Tetragonal Pd3Al from first principles

The starting structure is a guess, made by putting other elements into another crystal's structure, and relaxing or resizing it with learned potentials.

Method
We optimised the atoms and lattice with plane-wave PBEsol, keeping the symmetry. We then ran the hybrid HSE06 on the result. For comparison we relaxed it with the machine-learned potential SevenNet-l3i5.

Computing times, on virtual CPUs of a shared AMD EPYC server
Method | k-points | One run
PBEsol | 7×7×9 | 24 s on 1 CPU
r2SCAN | 7×7×9 | 42 s on 1 CPU
HSE06 | 6×6×7 | 59 s on 4 CPUs
HSE12s | 6×6×7 | 75 s on 4 CPUs
SevenNet-l3i5 | n/a | under 1 s on 1 CPU
PBEsol+DMFT (w2dynamics) | 10×8×8 | not given
One run is the wall time to compute the 8-atom cell from scratch, at fixed geometry with those k-points, plus any analysis of its bands, orbitals and charges, which differs between methods. DMFT's k-points and times are for primitive cells, which can have fewer atoms, and one run covers its bands and all the iterations of its loop.

The resistivity is only the part that phonons cause in a perfect, ordered crystal, by the Boltzmann equation with harmonic phonons and no thermal expansion. In tests, half of 74 compounds measured 1.1 to 2 times r2SCAN's value, or 1.2 to 2.1 times PBEsol's, in part from their defects. A quarter measured more, carbides often several times as much, and a few about a third less than was computed. The mean over directions is the inverse of the mean conductivity, and is near a polycrystal's value. HSE06 tends to make a metal's bands too wide and its moments too large, so a GGA is often nearer to measurement. The density of states is a broadened average over interpolated bands, and can be 20% or more from the value at the Fermi level itself.

Properties
Property | Method and value
Formation energy (eV/atom) | PBEsol gives −0.652, SevenNet-l3i5 gives −0.634
Volume per atom (Å³) | PBEsol gives 14.31, SevenNet-l3i5 gives 15.10
Resistivity from phonons at 300 K (mean over directions), in μΩ cm | PBEsol gives 12.3
Bulk modulus (GPa) | PBEsol gives 185, SevenNet-l3i5 gives 160
Density of states within 0.4 eV of E_F (states/eV per atom) | PBEsol gives 0.64, HSE06 gives 0.33

It has no band gap in PBEsol, and the states at the Fermi level are mainly Pd d. It has none in HSE06 or HSE12s either. Dynamical mean-field theory (PBEsol+DMFT in w2dynamics; U = 5.1 eV and J = 0.7 eV on Pd d) describes the paramagnet at 600 K. Such results depend on U and J. The paramagnet is a Fermi liquid. It has a mass enhancement of 1.0 and no large unscreened d moment.

Stability
At 0 K, PBEsol finds no imaginary vibration in a supercell of 96 atoms, though SevenNet-l3i5 finds it unstable, with imaginary vibration in a supercell of 64 atoms (down to 30i cm⁻¹).

Structure
The crystal is tetragonal, P4/mbm (No. 127), with a = 5.326 Å, c = 4.036 Å. Its sites are Al 2d (0, 1/2, 0); Pd 2a (0, 0, 0), 4h (0.303, 0.197, 1/2).